Relaxed structures from a DFT study of interstitial H at the Σ3 (112)[1-10] symmetric tilt grain boundary in L12 Al3Sc

They can include metastable forms and reference structures, such as a clean host or a free molecule. Learned potentials proposed many of the starting structures, and made any amorphous part.

A periodic cell (Al180HSc60), relaxed in r2SCAN with the first 40 atoms held:
241
Lattice="11.5587 7.0782 0 -11.5587 7.0782 0 0 0 25.6101" pbc="T T T"
Sc 0 2.244 0.125
Sc 0 9.322 0.125
Al -7.167 4.613 0.354
Al -4.392 4.613 0.354
Al 4.392 4.613 0.354
Al 7.167 4.613 0.354
Al -1.486 4.699 0.416
Al 1.485 4.699 0.416
Al -1.486 11.777 0.416
Al 1.485 11.777 0.416
Sc -2.957 2.21 0.86
Sc 2.957 2.21 0.86
Al -5.78 9.195 0.866
Al 5.779 9.195 0.866
Sc -2.957 9.288 0.86
Sc 2.957 9.288 0.86
Al -10.169 7.025 1.826
Al -1.39 7.025 1.826
Al 1.39 7.025 1.826
Al 10.169 7.025 1.826
Al -7.186 6.944 1.862
Al -4.374 6.944 1.862
Al 4.373 6.943 1.862
Al 7.185 6.943 1.862
Al -5.78 4.835 23.697
Sc -2.883 4.805 23.654
Sc 2.883 4.805 23.654
Al 5.779 4.835 23.697
Sc -2.883 11.883 23.654
Sc 2.883 11.883 23.654
Al 0 4.733 23.753
Al 0 11.811 23.753
Al -9.997 7.127 24.718
Al -1.562 7.127 24.718
Al 1.562 7.127 24.718
Al 9.997 7.127 24.718
Al -7.208 7.172 24.718
Al -4.351 7.172 24.718
Al 4.351 7.172 24.718
Al 7.208 7.172 24.718
Al -2.901 4.57 2.743
Al 2.901 4.569 2.743
Al -2.9 11.648 2.745
Al 2.901 11.648 2.744
Sc -5.781 4.56 2.776
Sc 0 4.614 2.777
Sc 5.779 4.561 2.777
Sc 0 11.692 2.778
Al -1.425 2.218 3.408
Al 1.421 2.218 3.407
Al -1.424 9.296 3.409
Al 1.422 9.297 3.41
Al -7.224 9.277 3.468
Al -4.336 9.278 3.47
Al 4.335 9.276 3.47
Al 7.222 9.277 3.471
Al -0.001 6.981 4.348
Al -0.001 14.057 4.35
Sc -8.677 6.962 4.355
Al -5.781 6.958 4.353
Sc -2.885 6.964 4.356
Sc 2.883 6.963 4.355
Al 5.778 6.958 4.354
Sc 8.674 6.963 4.358
Al -7.227 4.606 5.227
Al -4.336 4.607 5.223
Al -1.446 4.618 5.218
Al 1.443 4.617 5.217
Al 4.334 4.608 5.225
Al 7.226 4.607 5.227
Al -1.444 11.697 5.223
Al 1.443 11.695 5.221
Al -2.884 2.248 5.984
Al 2.879 2.248 5.983
Sc -0.004 2.252 5.97
Sc -5.781 9.311 5.996
Al -2.882 9.328 5.986
Sc -0.002 9.332 5.976
Al 2.88 9.327 5.987
Sc 5.777 9.31 5.998
Al -7.234 6.947 6.856
Al 4.326 6.948 6.857
Al 7.229 6.948 6.86
Al -10.121 6.96 6.867
Al -4.332 6.951 6.855
Al -1.441 6.964 6.864
Al 1.437 6.962 6.864
Al 10.119 6.962 6.869
Al -5.783 4.585 7.749
Sc -2.902 4.606 7.75
Al -0.005 4.615 7.733
Al 5.778 4.587 7.748
Al -0.001 11.692 7.749
Sc 2.894 4.603 7.75
Sc -2.894 11.683 7.765
Sc 2.892 11.678 7.762
Al -1.437 2.242 8.472
Al 1.428 2.241 8.469
Al -7.231 9.291 8.463
Al -4.334 9.293 8.471
Al -1.434 9.316 8.477
Al 1.43 9.315 8.479
Al 4.327 9.289 8.472
Al 7.223 9.293 8.469
Sc -5.786 6.945 9.333
Sc 5.776 6.942 9.34
Al -8.658 6.944 9.374
Al 2.9 6.943 9.377
Al -2.91 6.953 9.376
Sc -0.002 6.975 9.402
Al 8.653 6.951 9.385
Sc -0.002 14.058 9.407
Al -1.506 4.687 10.321
Al 1.489 4.682 10.325
Al 4.359 4.647 10.449
Al -1.493 11.769 10.374
Al 1.489 11.758 10.367
Al -7.206 4.655 10.485
Al -4.368 4.658 10.47
Al 7.197 4.659 10.491
Sc -2.891 2.273 10.842
Sc 2.881 2.264 10.834
Sc -2.888 9.35 10.846
Al -0.006 2.349 10.943
Al -5.785 9.316 10.893
Sc 2.883 9.332 10.852
Al 5.776 9.317 10.894
Al -0.002 9.418 10.948
Al -9.986 6.994 11.895
Al -7.21 6.985 11.915
Al -4.36 6.976 11.913
Al -1.578 7.031 11.899
Al 1.558 7.011 11.916
Al 4.351 6.957 11.929
Al 7.202 6.981 11.919
Al 9.99 7.025 11.916
Sc -0.027 4.806 12.823
Sc 0 11.907 12.93
Al 1.512 2.329 13.181
Al -1.503 2.367 13.213
Al -1.485 9.449 13.218
Al 1.484 9.446 13.222
Al -4.396 9.537 13.157
Al 4.39 9.531 13.161
Al 7.164 9.537 13.161
Al -7.177 9.557 13.161
Sc 2.914 4.841 13.735
Sc -2.958 4.858 13.673
Al -5.778 4.959 13.664
Al 5.766 4.957 13.673
Sc -2.963 11.939 13.666
Sc 2.958 11.941 13.667
H 1.138 3.878 14.1
Al -10.168 7.132 14.635
Al -1.384 7.121 14.621
Al 1.383 7.127 14.641
Al 10.175 7.136 14.632
Al -7.178 7.214 14.669
Al -4.368 7.209 14.666
Al 4.369 7.21 14.672
Al 7.183 7.211 14.666
Al -2.892 2.507 15.551
Sc 0.035 2.507 15.554
Al 2.938 2.471 15.581
Sc -0.001 9.538 15.583
Sc -5.763 9.594 15.588
Al -2.898 9.586 15.551
Al 2.899 9.583 15.55
Sc 5.78 9.594 15.584
Al -1.423 4.862 16.236
Al -1.417 11.94 16.212
Al 1.425 11.936 16.216
Al -7.221 4.875 16.279
Al -4.333 4.877 16.28
Al 1.475 4.86 16.339
Al 4.352 4.874 16.297
Al 7.23 4.879 16.284
Al 0.006 0.11 17.145
Sc -8.668 7.18 17.175
Al -5.772 7.194 17.166
Sc -2.88 7.193 17.163
Al 0.002 7.177 17.166
Sc 2.89 7.194 17.171
Al 5.785 7.196 17.165
Sc 8.679 7.194 17.163
Al -1.436 2.462 18.019
Al 1.449 2.454 18.039
Al -7.218 9.546 18.041
Al -4.327 9.547 18.04
Al -1.44 9.538 18.03
Al 1.445 9.538 18.031
Al 4.335 9.547 18.035
Al 7.23 9.549 18.034
Sc -5.778 4.842 18.807
Al -2.881 4.827 18.795
Sc 0 4.824 18.801
Al 2.89 4.829 18.814
Sc 5.789 4.844 18.813
Al -2.875 11.907 18.794
Sc 0.004 11.906 18.78
Al 2.884 11.903 18.797
Al -10.117 7.193 19.679
Al -7.227 7.204 19.671
Al -4.324 7.205 19.668
Al -1.438 7.195 19.679
Al 1.44 7.197 19.683
Al 4.332 7.206 19.67
Al 7.237 7.209 19.667
Al 10.125 7.197 19.672
Sc -2.89 2.473 20.571
Al 0.004 2.461 20.557
Sc 2.899 2.469 20.582
Al 0.002 9.543 20.556
Al -5.773 9.568 20.564
Sc -2.89 9.551 20.573
Sc 2.896 9.551 20.573
Al 5.782 9.569 20.561
Al -1.431 4.836 21.289
Al 1.435 4.838 21.289
Al -7.227 4.861 21.28
Al -4.327 4.861 21.278
Al 4.336 4.86 21.285
Al 7.235 4.863 21.278
Al -1.429 11.916 21.285
Al 1.432 11.916 21.285
Sc -5.777 7.21 22.144
Sc 5.782 7.21 22.142
Sc 0.001 0.1 22.212
Al -8.654 7.203 22.195
Al -2.902 7.205 22.193
Sc 0.001 7.178 22.214
Al 2.905 7.206 22.195
Al 8.658 7.206 22.191
Al -1.494 2.384 23.182
Al 1.495 2.383 23.184
Al -1.493 9.463 23.181
Al 1.494 9.463 23.182
Al -7.199 9.494 23.299
Al -4.359 9.496 23.29
Al 4.359 9.495 23.292
Al 7.199 9.497 23.291

A periodic cell (Al180HSc60), relaxed in r2SCAN with the first 40 atoms held:
241
Lattice="11.5587 7.0782 0 -11.5587 7.0782 0 0 0 25.6101" pbc="T T T"
Sc 0 2.244 0.125
Sc 0 9.322 0.125
Al -7.167 4.613 0.354
Al -4.392 4.613 0.354
Al 4.392 4.613 0.354
Al 7.167 4.613 0.354
Al -1.486 4.699 0.416
Al 1.485 4.699 0.416
Al -1.486 11.777 0.416
Al 1.485 11.777 0.416
Sc -2.957 2.21 0.86
Sc 2.957 2.21 0.86
Al -5.78 9.195 0.866
Al 5.779 9.195 0.866
Sc -2.957 9.288 0.86
Sc 2.957 9.288 0.86
Al -10.169 7.025 1.826
Al -1.39 7.025 1.826
Al 1.39 7.025 1.826
Al 10.169 7.025 1.826
Al -7.186 6.944 1.862
Al -4.374 6.944 1.862
Al 4.373 6.943 1.862
Al 7.185 6.943 1.862
Al -5.78 4.835 23.697
Sc -2.883 4.805 23.654
Sc 2.883 4.805 23.654
Al 5.779 4.835 23.697
Sc -2.883 11.883 23.654
Sc 2.883 11.883 23.654
Al 0 4.733 23.753
Al 0 11.811 23.753
Al -9.997 7.127 24.718
Al -1.562 7.127 24.718
Al 1.562 7.127 24.718
Al 9.997 7.127 24.718
Al -7.208 7.172 24.718
Al -4.351 7.172 24.718
Al 4.351 7.172 24.718
Al 7.208 7.172 24.718
Al -2.899 4.571 2.745
Al 2.902 4.571 2.744
Al -2.899 11.646 2.745
Al 2.902 11.646 2.744
Sc -5.779 4.561 2.777
Sc 0.001 4.618 2.784
Sc 5.78 4.561 2.777
Sc 0.001 11.691 2.778
Al -1.421 2.219 3.406
Al 1.423 2.22 3.408
Al -1.422 9.295 3.413
Al 1.424 9.296 3.414
Al -7.222 9.276 3.469
Al -4.334 9.277 3.471
Al 4.336 9.275 3.47
Al 7.224 9.277 3.47
Al 0.002 14.057 4.348
Sc -8.675 6.962 4.354
Al -5.779 6.959 4.353
Sc -2.881 6.963 4.36
Al 0.001 6.981 4.359
Sc 2.884 6.962 4.359
Al 5.78 6.958 4.353
Sc 8.678 6.963 4.355
Al -7.225 4.606 5.226
Al -4.331 4.607 5.224
Al -1.441 4.622 5.227
Al 1.445 4.621 5.227
Al 4.336 4.607 5.226
Al 7.23 4.606 5.226
Al -1.441 11.695 5.224
Al 1.445 11.694 5.223
Al -2.879 2.249 5.984
Al 2.882 2.25 5.984
Sc 0.001 2.255 5.972
Sc -5.775 9.309 5.996
Al -2.877 9.325 5.99
Sc 0.001 9.332 5.98
Al 2.881 9.326 5.99
Sc 5.779 9.309 5.997
Al -7.233 6.947 6.853
Al -4.326 6.949 6.856
Al 4.33 6.948 6.856
Al 7.237 6.947 6.854
Al -10.119 6.96 6.862
Al -1.429 6.964 6.891
Al 1.434 6.962 6.891
Al 10.123 6.961 6.863
Al -5.78 4.583 7.747
Al 5.785 4.583 7.746
Sc -2.898 4.603 7.753
Al 0.002 4.628 7.758
Sc 2.903 4.603 7.753
Sc -2.891 11.681 7.764
Al 0.002 11.685 7.754
Sc 2.896 11.68 7.764
Al -1.427 2.243 8.471
Al 1.433 2.244 8.472
Al -7.229 9.29 8.463
Al -4.33 9.287 8.47
Al -1.428 9.307 8.481
Al 1.433 9.308 8.482
Al 4.333 9.287 8.468
Al 7.232 9.291 8.465
Sc -5.792 6.941 9.327
Sc 5.795 6.941 9.328
Al -2.913 6.947 9.378
Al 2.918 6.946 9.377
Al -8.659 6.951 9.373
Al 8.664 6.952 9.374
Sc 0.002 14.057 9.392
Sc 0.002 6.977 9.539
Al -1.509 4.653 10.332
Al 1.516 4.654 10.332
Al -1.502 11.787 10.381
Al 1.508 11.787 10.382
Al 4.363 4.649 10.467
Al -7.195 4.654 10.485
Al -4.357 4.65 10.466
Al 7.203 4.654 10.488
Sc -2.882 2.259 10.841
Sc 2.887 2.258 10.842
Sc -2.884 9.341 10.843
Sc 2.889 9.341 10.845
Al 0.002 2.333 10.934
Al -5.784 9.318 10.886
Al 5.788 9.318 10.886
Al 0.002 9.524 10.927
H 0.002 6.725 11.694
Al -10.022 7.04 11.914
Al -7.246 6.982 11.913
Al -4.469 6.957 11.92
Al 4.473 6.957 11.922
Al 7.25 6.981 11.912
Al 10.027 7.039 11.912
Al -1.806 6.99 11.971
Al 1.81 6.992 11.973
Sc 0.003 4.918 12.827
Sc 0.003 11.915 12.936
Al -1.469 2.411 13.211
Al 1.475 2.412 13.212
Al -1.471 9.43 13.207
Al 1.476 9.43 13.208
Al -7.169 9.535 13.155
Al -4.388 9.537 13.153
Al 4.394 9.537 13.154
Al 7.174 9.536 13.155
Sc -2.965 4.862 13.684
Sc 2.968 4.862 13.684
Al -5.79 4.954 13.676
Al 5.794 4.953 13.676
Sc -2.946 11.939 13.661
Sc 2.948 11.938 13.662
Al -10.168 7.142 14.628
Al 10.172 7.143 14.627
Al -1.391 7.124 14.652
Al 1.395 7.122 14.653
Al -7.188 7.21 14.662
Al -4.374 7.211 14.67
Al 4.378 7.211 14.67
Al 7.192 7.21 14.662
Al -2.897 2.507 15.545
Al 2.899 2.506 15.546
Al -2.896 9.583 15.544
Al 2.898 9.582 15.545
Sc 0.001 2.476 15.584
Sc 0.001 9.537 15.581
Sc -5.777 9.594 15.579
Sc 5.781 9.594 15.579
Al -1.429 4.854 16.238
Al 1.433 4.855 16.238
Al -1.419 11.938 16.213
Al 1.422 11.939 16.212
Al -7.227 4.876 16.276
Al -4.342 4.877 16.283
Al 4.344 4.876 16.284
Al 7.229 4.878 16.275
Al 0 0.101 17.154
Sc -8.677 7.193 17.163
Al -5.781 7.197 17.16
Sc -2.884 7.192 17.165
Al 0.001 7.178 17.169
Sc 2.886 7.191 17.166
Al 5.783 7.197 17.161
Sc 8.678 7.194 17.162
Al -1.444 2.46 18.03
Al 1.445 2.459 18.031
Al -7.226 9.548 18.031
Al -4.332 9.548 18.032
Al -1.444 9.539 18.028
Al 1.444 9.537 18.029
Al 4.331 9.548 18.031
Al 7.225 9.548 18.033
Sc -5.782 4.844 18.806
Al -2.883 4.826 18.797
Sc 0.001 4.823 18.791
Al 2.883 4.827 18.796
Sc 5.783 4.844 18.806
Al -2.88 11.905 18.793
Sc 0.001 11.903 18.781
Al 2.88 11.906 18.792
Al -10.12 7.192 19.675
Al -7.232 7.206 19.665
Al -4.327 7.206 19.666
Al -1.441 7.195 19.678
Al 1.44 7.193 19.679
Al 4.328 7.206 19.666
Al 7.233 7.207 19.665
Al 10.12 7.194 19.674
Sc -2.895 2.472 20.571
Al 0 2.462 20.556
Sc 2.894 2.471 20.571
Al 0 9.541 20.554
Al -5.779 9.568 20.557
Sc -2.894 9.551 20.57
Sc 2.893 9.55 20.57
Al 5.779 9.568 20.557
Al -1.433 4.837 21.286
Al 1.432 4.837 21.286
Al -7.23 4.862 21.278
Al -4.33 4.861 21.277
Al 4.331 4.861 21.279
Al 7.231 4.862 21.276
Al -1.432 11.915 21.284
Al 1.431 11.916 21.284
Sc -5.779 7.21 22.141
Sc 5.78 7.21 22.141
Sc 0 0.099 22.212
Al -8.656 7.204 22.191
Al -2.903 7.205 22.191
Sc 0 7.178 22.213
Al 2.903 7.205 22.192
Al 8.656 7.204 22.19
Al -1.494 2.384 23.18
Al 1.493 2.384 23.18
Al -1.495 9.463 23.18
Al 1.493 9.463 23.18
Al -7.2 9.495 23.29
Al -4.36 9.496 23.287
Al 4.358 9.495 23.29
Al 7.198 9.496 23.29

A periodic cell (Al180HSc60), relaxed in r2SCAN with the first 40 atoms held:
241
Lattice="11.5587 7.0782 0 -11.5587 7.0782 0 0 0 25.6101" pbc="T T T"
Sc 0 2.244 0.125
Sc 0 9.322 0.125
Al -7.167 4.613 0.354
Al -4.392 4.613 0.354
Al 4.392 4.613 0.354
Al 7.167 4.613 0.354
Al -1.486 4.699 0.416
Al 1.485 4.699 0.416
Al -1.486 11.777 0.416
Al 1.485 11.777 0.416
Sc -2.957 2.21 0.86
Sc 2.957 2.21 0.86
Al -5.78 9.195 0.866
Al 5.779 9.195 0.866
Sc -2.957 9.288 0.86
Sc 2.957 9.288 0.86
Al -10.169 7.025 1.826
Al -1.39 7.025 1.826
Al 1.39 7.025 1.826
Al 10.169 7.025 1.826
Al -7.186 6.944 1.862
Al -4.374 6.944 1.862
Al 4.373 6.943 1.862
Al 7.185 6.943 1.862
Al -5.78 4.835 23.697
Sc -2.883 4.805 23.654
Sc 2.883 4.805 23.654
Al 5.779 4.835 23.697
Sc -2.883 11.883 23.654
Sc 2.883 11.883 23.654
Al 0 4.733 23.753
Al 0 11.811 23.753
Al -9.997 7.127 24.718
Al -1.562 7.127 24.718
Al 1.562 7.127 24.718
Al 9.997 7.127 24.718
Al -7.208 7.172 24.718
Al -4.351 7.172 24.718
Al 4.351 7.172 24.718
Al 7.208 7.172 24.718
Al -2.9 4.571 2.744
Al 2.902 4.571 2.743
Al -2.899 11.65 2.745
Al 2.901 11.651 2.745
Sc -5.779 4.562 2.777
Sc 0.001 4.615 2.778
Sc 5.78 4.562 2.776
Sc 0.001 11.695 2.779
Al -1.422 2.219 3.409
Al 1.422 2.22 3.41
Al -1.423 9.298 3.409
Al 1.423 9.3 3.41
Al -7.223 9.278 3.471
Al -4.335 9.279 3.471
Al 4.336 9.279 3.47
Al 7.225 9.279 3.472
Al 0.001 6.983 4.348
Sc -8.674 6.966 4.36
Al -5.78 6.961 4.354
Sc -2.884 6.966 4.357
Sc 2.884 6.965 4.355
Al 5.781 6.961 4.353
Sc 8.676 6.965 4.359
Al 0.001 14.06 4.352
Al -7.224 4.611 5.229
Al -4.332 4.609 5.225
Al -1.444 4.62 5.22
Al 1.444 4.62 5.218
Al 4.336 4.61 5.223
Al 7.23 4.609 5.225
Al -1.442 11.701 5.225
Al 1.447 11.7 5.224
Al -2.879 2.251 5.986
Sc 0.001 2.256 5.978
Al 2.882 2.251 5.99
Sc -5.781 9.313 6.001
Al -2.88 9.331 5.984
Sc 0.001 9.336 5.976
Al 2.884 9.334 5.988
Sc 5.781 9.314 5.998
Al -10.116 6.97 6.876
Al -7.232 6.954 6.86
Al -4.326 6.952 6.856
Al -1.439 6.967 6.864
Al 1.438 6.969 6.862
Al 4.328 6.956 6.855
Al 7.235 6.951 6.86
Al 10.122 6.966 6.872
Al -5.777 4.585 7.747
Al -0.005 4.619 7.742
Sc 2.891 4.608 7.746
Al 5.784 4.595 7.727
Sc -2.895 4.607 7.758
Sc -2.892 11.685 7.769
Al 0.004 11.699 7.751
Sc 2.898 11.693 7.77
Al -1.431 2.243 8.48
Al 1.434 2.249 8.491
Al -7.228 9.301 8.486
Al -4.326 9.293 8.473
Al -1.427 9.323 8.473
Al 1.437 9.325 8.477
Al 4.331 9.295 8.471
Al 7.231 9.295 8.474
Sc -5.773 6.932 9.324
Sc 5.785 6.941 9.336
Al -8.646 6.972 9.404
Al -2.9 6.95 9.379
Sc -0.006 6.989 9.395
Al 2.898 6.955 9.374
Al 8.66 6.951 9.39
Sc 0.003 14.059 9.408
Al 1.443 4.7 10.314
Al 4.371 4.666 10.324
Al -1.497 4.695 10.362
Al -1.484 11.772 10.374
Al 1.505 11.776 10.379
Al 7.2 4.65 10.513
Al -7.196 4.655 10.484
Al -4.361 4.656 10.477
Sc -2.864 9.348 10.843
Sc 2.888 9.345 10.849
Sc -2.883 2.272 10.852
Al -0.005 2.344 10.949
Sc 2.898 2.333 10.893
Al -5.75 9.275 10.884
Al 5.781 9.312 10.894
Al 0.009 9.424 10.944
Al -9.987 7.036 11.917
Al -7.206 6.975 11.916
Al -4.349 6.987 11.907
Al -1.551 7.027 11.91
Al 1.569 7.015 11.9
Al 4.363 6.964 11.903
Al 7.217 6.984 11.921
Al 10.007 7.03 11.918
H 3.808 3.791 12.007
Sc 0.011 4.82 12.908
Sc 0.011 11.905 12.927
Al -4.392 9.581 13.143
Al -1.482 2.379 13.227
Al 1.431 2.351 13.242
Al -7.146 9.447 13.192
Al 1.488 9.439 13.219
Al -1.477 9.453 13.218
Al 4.395 9.523 13.161
Al 7.166 9.544 13.162
Sc 2.982 4.818 13.637
Al -5.779 4.949 13.673
Sc -2.958 4.872 13.662
Al 5.814 4.978 13.74
Sc -2.938 11.949 13.672
Sc 2.96 11.93 13.661
Al -10.169 7.116 14.638
Al -1.378 7.127 14.625
Al 1.397 7.11 14.621
Al 10.173 7.131 14.637
Al -7.181 7.176 14.686
Al -4.377 7.218 14.657
Al 4.375 7.203 14.663
Al 7.196 7.217 14.674
Al 2.896 2.494 15.549
Al -2.898 9.584 15.546
Al 2.901 9.577 15.549
Al -2.902 2.509 15.555
Sc -0.009 2.454 15.601
Sc 0.002 9.534 15.582
Sc -5.78 9.593 15.584
Sc 5.78 9.588 15.587
Al 1.427 4.849 16.212
Al -1.423 4.856 16.216
Al -1.419 11.931 16.222
Al 1.425 11.928 16.218
Al -7.224 4.865 16.282
Al -4.338 4.878 16.274
Al 4.335 4.87 16.285
Al 7.233 4.875 16.286
Al 0.001 0.091 17.164
Sc -8.676 7.185 17.17
Al -5.777 7.194 17.163
Sc -2.883 7.191 17.156
Al 0.003 7.168 17.152
Sc 2.887 7.186 17.162
Al 5.782 7.191 17.163
Sc 8.677 7.191 17.168
Al -1.447 2.457 18.036
Al 1.444 2.453 18.035
Al -7.226 9.543 18.034
Al -4.331 9.544 18.035
Al -1.444 9.533 18.026
Al 1.444 9.529 18.028
Al 4.333 9.541 18.035
Al 7.225 9.545 18.038
Sc -5.78 4.841 18.806
Al -2.882 4.825 18.793
Sc 0.001 4.819 18.782
Al 2.882 4.825 18.794
Sc 5.781 4.841 18.808
Al -2.879 11.902 18.797
Sc 0.002 11.896 18.784
Al 2.882 11.901 18.796
Al -10.119 7.188 19.679
Al -7.23 7.202 19.667
Al -4.325 7.203 19.665
Al -1.439 7.19 19.672
Al 1.439 7.188 19.674
Al 4.328 7.202 19.667
Al 7.232 7.204 19.668
Al 10.12 7.19 19.679
Sc -2.894 2.471 20.573
Al 0 2.461 20.558
Sc 2.894 2.469 20.571
Sc -2.893 9.548 20.571
Al 0 9.537 20.553
Sc 2.893 9.547 20.571
Al -5.779 9.566 20.558
Al 5.779 9.566 20.559
Al -1.432 4.835 21.284
Al 1.432 4.835 21.284
Al -7.228 4.859 21.279
Al -4.328 4.86 21.276
Al 4.33 4.859 21.279
Al 7.23 4.86 21.278
Al -1.431 11.912 21.286
Al 1.432 11.913 21.285
Sc -5.778 7.208 22.142
Sc 5.78 7.208 22.143
Sc 0 0.098 22.214
Al -8.655 7.203 22.191
Al -2.902 7.203 22.189
Sc 0 7.176 22.211
Al 2.903 7.202 22.191
Al 8.656 7.203 22.191
Al -1.494 2.384 23.18
Al 1.493 2.384 23.18
Al -1.494 9.461 23.18
Al 1.493 9.461 23.18
Al -7.2 9.495 23.29
Al -4.36 9.496 23.289
Al 4.358 9.494 23.291
Al 7.198 9.496 23.29
